Relaxed surfaces of Al2MgSiN4 (Pmn21)

Miller indices refer to the conventional cell with roughly a = 6.3 Å, b = 5.3 Å, c = 5.0 Å. A slab's termination, or an adsorbate's site, needn't be the most stable one. Unless it was free, the lattice is the bulk crystal's, which may come from another functional.

A (010) slab (12 Al, 6 Mg, 24 N and 6 Si atoms), relaxed in r2SCAN+rVV10 with the first 22 atoms held:
48
Lattice="4.9755 0 0 0 6.3182 0 0 0 28.7748" pbc="T T F"
Si 2.475 0 10.773
Mg 2.538 3.159 10.865
N 0.419 3.159 10.967
N 2.907 0 12.484
Mg 0.051 0 12.586
Si 4.963 3.159 12.677
N 3.218 3.159 12.807
Al 2.49 1.571 13.495
N 0.608 1.757 13.506
N 0.608 4.561 13.506
Al 2.49 4.747 13.495
N 3.096 1.402 15.269
Al 0.002 1.588 15.28
Al 0.002 4.73 15.28
N 3.096 4.917 15.269
N 0.73 0 15.968
Si 2.475 0 16.097
Mg 2.538 3.159 16.189
N 0.419 3.159 16.291
N 2.907 0 17.808
Mg 0.051 0 17.91
Si 4.963 3.159 18.001
N 2.922 0 7.201
Mg 4.943 0 7.206
N 3.22 3.159 7.516
Si 4.842 3.159 7.745
Al 2.516 1.511 8.098
Al 2.516 4.807 8.098
N 0.617 1.729 8.182
N 0.617 4.59 8.182
N 3.083 1.411 9.958
Al 4.955 1.56 10
Al 4.955 4.758 10
N 3.083 4.907 9.958
N 0.728 0 10.661
N 3.216 3.159 18.114
Al 2.467 1.599 18.775
N 0.595 1.748 18.817
N 0.595 4.57 18.817
Al 2.467 4.72 18.775
N 3.105 1.431 20.593
N 3.105 4.888 20.593
Al 0.028 1.648 20.677
Al 0.028 4.671 20.677
Si 2.354 0 21.029
N 0.732 0 21.259
N 0.434 3.159 21.574
Mg 2.455 3.159 21.568
